Relaxed structures: Fd-3m YPt2(110) on Pnma YAlO3(001)

1 cell of YPt2(110) on 1 of YAlO3(001), with [1-10] along [100]; the film is strained by −1.7% and −3.6% in the plane and +2.7% along its normal. The learned potential PET-MAD placed the film on the substrate, for up to three pairs of terminations. DFT then relaxed up to 6 Å on each side of the interface, with the rest of the substrate held and the rest of the film rigid, and the same atoms of each slab alone.

The strained slab of Fd-3m YPt2(110) alone (20 Pt and 10 Y atoms), relaxed in r2SCAN+rVV10:
30
Lattice="5.3082 0 0 0 7.3587 0 0 0 26.88" pbc="T T F"
Pt 1.037 3.676 6.807
Y 3.691 3.231 7.666
Y 1.039 1.094 7.827
Pt 2.376 5.811 8.188
Pt 5.006 5.823 8.168
Pt 3.692 0.643 8.736
Pt 1.011 3.901 9.427
Pt 2.358 1.933 10.645
Pt 4.998 1.928 10.679
Y 3.675 4.686 10.735
Y 1.019 6.633 10.723
Pt 3.654 0.078 12.027
Pt 1.041 3.719 12.106
Pt 5 5.607 13.426
Y 1.019 0.984 13.465
Y 3.676 2.87 13.465
Pt 2.346 5.612 13.472
Pt 1.008 3.744 14.777
Pt 3.694 0.023 14.912
Pt 2.362 1.932 16.16
Pt 5.011 1.92 16.185
Y 3.677 4.664 16.185
Y 1.028 6.607 16.204
Pt 1.029 3.821 17.48
Pt 3.668 0.537 18.02
Pt 2.355 5.74 18.723
Pt 4.982 5.733 18.711
Y 1.013 0.984 19.106
Y 3.668 3.146 19.234
Pt 1.016 3.552 20.11

The interface (14 Al, 42 O, 20 Pt and 24 Y atoms), relaxed in r2SCAN+rVV10:
100
Lattice="5.3082 0 0 0 7.3587 0 0 0 44.8" pbc="T T F"
O 3.392 0.106 6.725
O 1.704 3.605 6.813
O 0.145 5.619 7.325
Y 2.761 1.975 7.711
Y 2.457 5.644 7.652
Al 0.192 3.791 7.796
Al 4.95 7.308 7.753
O 5.194 1.831 7.919
O 3.8 3.99 8.682
O 3.868 6.945 9.107
O 1.193 7.127 9.139
O 1.087 3.94 9.379
O 2.57 1.857 9.939
Y 5.096 5.529 10.314
Y 0.251 1.824 10.367
Al 2.662 3.687 10.38
Al 2.661 7.352 10.386
O 2.75 5.495 10.828
O 4.232 3.365 11.407
O 4.185 0.361 11.506
O 1.52 0.319 11.851
O 1.568 3.343 11.914
O 0.111 5.519 12.532
Y 2.93 1.84 12.901
Al 0 0 12.962
Al 0 3.679 12.962
Y 2.378 5.519 13.023
O 5.197 1.84 13.391
O 3.752 4.001 14.028
O 3.752 7.037 14.028
O 1.098 4.001 14.479
O 1.098 7.037 14.479
O 2.543 1.84 15.116
Al 2.654 0 15.546
Al 2.654 3.679 15.546
Y 5.032 5.519 15.485
Y 0.276 1.84 15.607
O 2.765 5.519 15.975
O 4.21 0.322 16.612
O 4.21 3.357 16.612
O 1.556 0.322 17.064
O 1.556 3.357 17.064
O 0.111 5.519 17.7
Al 0 0 18.13
Y 2.93 1.84 18.069
Al 0 3.679 18.13
Y 2.378 5.519 18.191
O 5.197 1.84 18.559
O 3.742 4.006 19.178
O 3.773 7.049 19.237
O 1.101 7.022 19.614
O 1.081 3.982 19.673
O 2.556 1.85 20.272
Al 2.627 0.013 20.709
Al 2.655 3.661 20.712
Y 5.034 5.514 20.661
Y 0.222 1.829 20.793
O 2.733 5.51 21.108
O 4.234 3.421 21.727
O 4.08 0.252 21.964
O 1.467 0.395 22.079
O 1.589 3.356 22.327
O 0.149 5.52 22.918
Al 0.149 0.032 23.309
Al 5.248 3.648 23.274
Y 2.489 5.475 23.309
Y 2.825 1.773 23.445
O 5.159 1.82 23.665
O 3.698 3.863 24.292
O 1.627 7.226 24.485
Pt 1.272 3.808 25.702
Pt 4.002 7.19 25.687
Y 3.977 4.377 26.362
Y 1.31 6.613 26.518
Pt 2.643 1.862 27.062
Pt 5.296 1.796 27.153
Pt 3.868 0.012 28.452
Pt 1.301 3.644 28.458
Y 1.264 0.838 29.729
Y 3.927 2.854 29.678
Pt 2.597 5.508 29.825
Pt 5.254 5.523 29.765
Pt 1.24 3.692 31.17
Pt 3.936 7.335 31.17
Pt 2.591 1.837 32.509
Y 3.915 4.574 32.548
Y 1.264 6.46 32.548
Pt 5.245 1.832 32.555
Pt 3.899 0.014 33.944
Pt 1.275 3.655 33.943
Y 1.271 0.881 35.211
Y 3.929 2.795 35.211
Pt 2.607 5.498 35.286
Pt 5.261 5.53 35.268
Pt 1.256 3.99 37.026
Pt 3.917 7.025 37.035
Pt 2.592 1.835 37.655
Pt 5.245 1.827 37.656
Y 3.918 4.413 38.082
Y 1.264 6.604 38.075

The strained slab of Fd-3m YPt2(110) alone (20 Pt and 10 Y atoms), relaxed in r2SCAN+rVV10:
30
Lattice="5.3082 0 0 0 7.3587 0 0 0 25.6" pbc="T T F"
Pt 1.256 4.035 6.672
Pt 3.914 6.978 6.672
Pt 2.584 1.828 7.812
Pt 5.239 1.827 7.827
Y 3.914 4.451 7.756
Y 1.256 6.563 7.754
Pt 3.899 0.103 9.302
Pt 1.267 3.551 9.302
Pt 2.592 5.501 10.597
Pt 5.246 5.512 10.561
Y 1.262 0.877 10.652
Y 3.913 2.778 10.654
Pt 1.236 3.685 12.014
Pt 3.931 7.328 12.014
Pt 2.587 1.829 13.354
Pt 5.24 1.825 13.4
Y 3.91 4.566 13.393
Y 1.259 6.452 13.393
Pt 3.895 0.006 14.789
Pt 1.271 3.647 14.788
Y 1.267 0.874 16.055
Y 3.924 2.788 16.056
Pt 2.603 5.49 16.131
Pt 5.257 5.523 16.112
Pt 1.251 3.983 17.871
Pt 3.912 7.018 17.88
Pt 2.587 1.828 18.5
Pt 5.24 1.82 18.501
Y 3.913 4.406 18.926
Y 1.26 6.596 18.92

The interface (14 Al, 42 O, 20 Pt and 24 Y atoms), relaxed in r2SCAN+rVV10:
100
Lattice="5.3082 0 0 0 7.3587 0 0 0 44.8" pbc="T T F"
O 1.717 0.129 6.708
O 1.718 3.551 6.706
O 0.017 5.519 7.248
Y 2.765 1.843 7.544
Y 2.428 5.521 7.514
O 5.098 1.84 7.741
Al 0.158 3.725 7.67
Al 0.158 7.313 7.671
O 3.788 3.954 8.633
O 3.788 7.083 8.635
O 1.081 3.957 9.224
O 1.083 7.078 9.223
O 2.512 1.839 9.756
Y 5.016 5.519 10.102
Al 2.664 0.001 10.188
Y 0.253 1.84 10.242
Al 2.664 3.677 10.188
O 2.791 5.518 10.613
O 4.205 0.337 11.26
O 4.205 3.342 11.259
O 1.565 0.328 11.73
O 1.565 3.351 11.73
O 0.111 5.519 12.345
Y 2.93 1.84 12.714
Al 0 0 12.774
Al 0 3.679 12.774
Y 2.378 5.519 12.835
O 5.197 1.84 13.204
O 3.752 4.001 13.841
O 3.752 7.037 13.841
O 1.098 4.001 14.292
O 1.098 7.037 14.292
O 2.543 1.84 14.929
Y 5.032 5.519 15.298
Al 2.654 0 15.358
Y 0.276 1.84 15.419
Al 2.654 3.679 15.358
O 2.765 5.519 15.788
O 4.21 0.322 16.425
O 4.21 3.357 16.425
O 1.556 0.322 16.876
O 1.556 3.357 16.876
O 0.111 5.519 17.513
Al 0 0 17.942
Y 2.93 1.84 17.882
Al 0 3.679 17.942
Y 2.378 5.519 18.003
O 5.197 1.84 18.372
O 3.73 4.005 18.968
O 3.752 7.038 19.001
O 1.099 3.989 19.475
O 1.101 7.045 19.481
O 2.53 1.83 20.109
Y 5.022 5.515 20.441
Al 2.677 0.009 20.543
Al 2.654 3.661 20.53
Y 0.289 1.793 20.591
O 2.756 5.514 20.942
O 4.263 3.406 21.419
O 4.256 0.234 21.551
O 1.606 0.3 22.138
O 1.593 3.355 22.154
O 0.18 5.478 22.753
Al 5.194 3.631 22.923
Al 5.272 0.022 23.102
Y 2.422 5.576 23.137
Y 2.837 1.796 23.405
O 5.193 1.869 23.438
O 3.652 3.891 23.908
O 3.737 7.149 24.116
Pt 1.182 7.203 25.668
Pt 3.786 4.003 25.951
Y 3.865 6.8 26.238
Pt 2.507 1.836 27.04
Y 1.177 4.671 27.136
Pt 5.193 1.964 27.169
Pt 1.149 0.051 28.469
Pt 3.703 3.658 28.54
Y 3.796 0.783 29.676
Pt 5.154 5.457 29.822
Y 1.117 2.75 29.887
Pt 2.491 5.559 29.898
Pt 3.767 3.685 31.247
Pt 1.071 7.328 31.247
Pt 2.422 1.825 32.587
Pt 5.076 1.829 32.632
Y 1.095 4.56 32.626
Y 3.746 6.447 32.625
Pt 1.106 0.007 34.021
Pt 3.73 3.648 34.021
Y 3.759 0.866 35.289
Y 1.102 2.781 35.288
Pt 5.092 5.49 35.345
Pt 2.438 5.522 35.363
Pt 3.748 3.995 37.113
Pt 1.087 7.03 37.104
Pt 2.423 1.826 37.733
Pt 5.075 1.834 37.734
Y 1.095 4.416 38.153
Y 3.748 6.607 38.159
